Relaxed crystal structures

Zn9Mn3(PO4)8 (P-1), relaxed in r2SCAN+U:
{"group": "P-1", "cell": {"a": 5.054, "b": 11.42, "c": 11.435, "alpha": 97.07, "beta": 93.26, "gamma": 93.27}, "sites": [["Zn", "1a", 0, 0, 0], ["Zn", "2i", 0.0665, 0.2423, 0.8814], ["Zn", "2i", 0.0778, 0.7428, 0.3749], ["Zn", "2i", 0.4163, 0.1216, 0.2581], ["Zn", "2i", 0.422, 0.6237, 0.7565], ["Mn", "1e", 0.5, 0.5, 0], ["Mn", "1f", 0.5, 0, 0.5], ["Mn", "1g", 0, 0.5, 0.5], ["P", "2i", 0.0368, 0.0025, 0.7002], ["P", "2i", 0.0347, 0.5011, 0.1954], ["P", "2i", 0.4655, 0.3032, 0.4993], ["P", "2i", 0.4749, 0.8076, 0.9961], ["O", "2i", 0.0436, 0.1393, 0.7246], ["O", "2i", 0.0435, 0.6381, 0.219], ["O", "2i", 0.0632, 0.0519, 0.1909], ["O", "2i", 0.0685, 0.5518, 0.6955], ["O", "2i", 0.1621, 0.0431, 0.4029], ["O", "2i", 0.1602, 0.5452, 0.9085], ["O", "2i", 0.1828, 0.3286, 0.5338], ["O", "2i", 0.1958, 0.8364, 0.0338], ["O", "2i", 0.3179, 0.4667, 0.1704], ["O", "2i", 0.3184, 0.9688, 0.6719], ["O", "2i", 0.3237, 0.0894, 0.9619], ["O", "2i", 0.3389, 0.5928, 0.4553], ["O", "2i", 0.431, 0.8057, 0.4472], ["O", "2i", 0.4247, 0.3015, 0.9495], ["O", "2i", 0.4566, 0.2784, 0.3626], ["O", "2i", 0.4582, 0.78, 0.8597]]}

Mn2(PO4)F (C2/c), relaxed in r2SCAN+U:
{"group": "C2/c", "cell": {"a": 13.455, "b": 6.519, "c": 10.133, "beta": 120.19}, "sites": [["Mn", "8f", 0.0554, 0.2345, 0.4951], ["Mn", "8f", 0.1555, 0.3964, 0.8507], ["P", "8f", 0.1757, 0.0935, 0.3064], ["O", "8f", 0.0839, 0.0356, 0.1422], ["O", "8f", 0.1325, 0.2814, 0.3559], ["O", "8f", 0.1936, 0.0829, 0.9174], ["O", "8f", 0.2105, 0.3554, 0.6879], ["F", "8f", 0.0137, 0.4059, 0.8916]]}

Li2Mn3P9O28 (P-1), relaxed in r2SCAN+U:
{"group": "P-1", "cell": {"a": 7.003, "b": 8.83, "c": 9.058, "alpha": 110.85, "beta": 108.62, "gamma": 97.5}, "sites": [["Li", "2i", 0.2465, 0.4285, 0.269], ["Mn", "1a", 0, 0, 0], ["Mn", "2i", 0.265, 0.524, 0.7668], ["P", "1f", 0.5, 0, 0.5], ["P", "2i", 0.1858, 0.2084, 0.4328], ["P", "2i", 0.1993, 0.7387, 0.542], ["P", "2i", 0.2764, 0.257, 0.9349], ["P", "2i", 0.3605, 0.8344, 0.1104], ["O", "2i", 0.0311, 0.8443, 0.5508], ["O", "2i", 0.0704, 0.1479, 0.9055], ["O", "2i", 0.1091, 0.5849, 0.3743], ["O", "2i", 0.1455, 0.2046, 0.2588], ["O", "2i", 0.2439, 0.6531, 0.9831], ["O", "2i", 0.2393, 0.3298, 0.8041], ["O", "2i", 0.2742, 0.9659, 0.0649], ["O", "2i", 0.2606, 0.7073, 0.7021], ["O", "2i", 0.2834, 0.0717, 0.4704], ["O", "2i", 0.3074, 0.3885, 0.5651], ["O", "2i", 0.3834, 0.8481, 0.2927], ["O", "2i", 0.3952, 0.8645, 0.5645], ["O", "2i", 0.3962, 0.3852, 0.1185], ["O", "2i", 0.4089, 0.1267, 0.883]]}

LiMnP2O7 (P21), relaxed in r2SCAN+U:
{"group": "P2_1", "cell": {"a": 4.734, "b": 8.199, "c": 7.058, "beta": 109.39}, "sites": [["Li", "2a", 0.8247, 0.385, 0.8228], ["Mn", "2a", 0.2104, 0.2465, 0.2261], ["P", "2a", 0.7908, 0.4563, 0.4065], ["P", "2a", 0.5958, 0.0676, 0.9861], ["O", "2a", 0.3771, 0.0725, 0.1038], ["O", "2a", 0.8066, 0.2145, 0.0254], ["O", "2a", 0.245, 0.4061, -0.0118], ["O", "2a", 0.5981, 0.589, 0.2471], ["O", "2a", 0.6042, 0.3021, 0.3944], ["O", "2a", 0.069, 0.4192, 0.3512], ["O", "2a", 0.8649, 0.537, 0.6081]]}

MnCr(PO4)2 (P21/m), relaxed in r2SCAN+U:
{"group": "P2_1/m", "cell": {"a": 4.744, "b": 5.758, "c": 9.669, "beta": 91.8}, "sites": [["Mn", "2e", 0.0762, 0.25, 0.224], ["Cr", "2e", 0.4425, 0.25, 0.7262], ["P", "2e", 0.619, 0.25, 0.4101], ["P", "2e", 0.8914, 0.25, 0.9094], ["O", "2e", 0.2029, 0.25, 0.8854], ["O", "2e", 0.2977, 0.25, 0.3839], ["O", "2e", 0.6751, 0.25, 0.5648], ["O", "2e", 0.8378, 0.25, 0.0638], ["O", "4f", 0.2406, 0.5397, 0.6626], ["O", "4f", 0.2703, 0.5454, 0.1651]]}
